Relaxed surfaces of PtCs2I6 (Fm-3m)

Miller indices refer to the conventional cell with roughly a = 11.5 Å. A slab's termination, or an adsorbate's site, needn't be the most stable one. Unless it was free, the lattice is the bulk crystal's, which may come from another functional.

A (111) slab (4 Cs, 12 I and 2 Pt atoms), relaxed in r2SCAN:
18
Lattice="8.1785 0 0 -4.0893 7.0828 0 0 0 26.3966" pbc="T T F"
I 0 2.21 8.302
I -2.176 5.978 8.302
I 2.176 5.978 8.302
Cs 4.089 2.361 8.396
Pt 0 0 9.85
I 1.902 1.098 11.431
I 6.276 1.098 11.431
I 4.089 4.886 11.431
Cs 0 4.722 11.502
Cs 0 0 14.894
I -1.902 3.624 14.965
I 1.902 3.624 14.965
I 0 6.918 14.965
Pt 0 4.722 16.546
Cs 4.089 2.361 18.001
I 0 2.512 18.095
I -1.914 5.827 18.095
I 1.914 5.827 18.095

A (331) slab (8 Cs, 24 I and 4 Pt atoms), relaxed in r2SCAN:
36
Lattice="8.1785 0 0 4.0893 17.8247 0 0 0 28.0593" pbc="T T F"
I 1.912 1.56 8.19
I 6.267 1.56 8.19
I 8.179 4.601 9.466
Cs 4.089 4.643 9.562
Pt 8.179 1.962 10.038
I 4.089 17.147 10.626
Cs 8.179 17.195 10.704
I 2.18 7.989 10.951
I 5.998 7.989 10.951
I 1.9 2.38 11.933
I 6.278 2.38 11.933
I 4.089 11.068 12.134
Cs 8.179 11.09 12.257
Pt 4.089 8.448 12.798
Cs 8.179 5.619 13.426
I 4.089 5.821 13.418
I 6.284 14.572 13.372
I 10.073 14.572 13.372
Cs 8.179 0.01 14.633
I 8.179 17.633 14.641
I 2.194 8.881 14.687
I 5.984 8.881 14.687
Pt 8.179 15.005 15.261
Cs 4.089 12.364 15.802
I 8.179 12.385 15.926
I 1.9 3.248 16.127
I 6.278 3.248 16.127
I 6.269 15.464 17.109
I 10.088 15.464 17.109
Cs 4.089 6.259 17.356
I 8.179 6.307 17.434
Pt 8.179 3.667 18.021
Cs 4.089 0.986 18.497
I 8.179 1.028 18.594
I 1.912 4.068 19.869
I 6.267 4.068 19.869

A (110) slab (6 Cs, 18 I and 3 Pt atoms), relaxed in r2SCAN:
27
Lattice="8.1785 0 0 0 11.5662 0 0 0 28.3793" pbc="T T F"
I 1.911 0 8.226
I 6.268 0 8.226
Pt 0 0 10.119
I 0 2.703 10.125
I 0 8.863 10.125
Cs 4.089 2.688 10.228
Cs 4.089 8.878 10.228
I 1.897 0 12.061
I 6.281 0 12.061
I 2.188 5.783 12.268
I 5.99 5.783 12.268
Cs 0 2.887 14.19
I 4.089 3.083 14.19
Pt 4.089 5.783 14.19
I 4.089 8.483 14.19
Cs 0 8.68 14.19
I 2.188 5.783 16.112
I 5.99 5.783 16.112
I 1.897 0 16.318
I 6.281 0 16.318
Cs 4.089 2.688 18.152
Cs 4.089 8.878 18.152
Pt 0 0 18.26
I 0 2.703 18.254
I 0 8.863 18.254
I 1.911 0 20.153
I 6.268 0 20.153

A (511) slab (10 Cs, 30 I and 5 Pt atoms), relaxed in r2SCAN:
45
Lattice="8.1785 0 0 -4.0893 21.2485 0 0 0 30.8484" pbc="T T F"
I 0 0.601 8.34
Cs 4.089 0.546 8.614
I -2.189 19.307 10.521
I 2.189 19.307 10.521
I 0 8.584 10.573
Cs 4.089 8.53 10.833
Pt 4.089 21.18 10.965
I 1.895 1.788 11.478
I 6.284 1.788 11.478
I 1.901 5.999 12.693
I 6.278 5.999 12.693
I 0 16.553 12.849
Cs 4.089 16.647 12.903
Pt 0 7.858 13.181
I 4.089 20.531 13.586
I 1.898 9.704 13.725
I 6.28 9.704 13.725
Cs 0 20.436 13.828
I -1.9 13.91 14.831
I 1.9 13.91 14.831
Cs 0 3.154 14.859
I 4.089 3.095 15.065
Pt 0 15.74 15.424
I 0 7.136 15.783
Cs 4.089 7.077 15.989
I -1.9 17.569 16.017
I 1.9 17.569 16.017
Cs 0 11.043 17.021
I 2.191 0.527 17.124
I 5.988 0.527 17.124
I 4.089 10.948 17.262
Pt 4.089 2.373 17.667
Cs 4.089 14.832 17.945
I 0 14.926 18
I 2.188 4.232 18.156
I 5.99 4.232 18.156
I 2.194 8.443 19.371
I 5.984 8.443 19.371
Pt 4.089 10.299 19.883
Cs 0 1.701 20.016
I 4.089 1.647 20.276
I -2.189 12.173 20.328
I 2.189 12.173 20.328
Cs 0 9.684 22.234
I 4.089 9.63 22.508
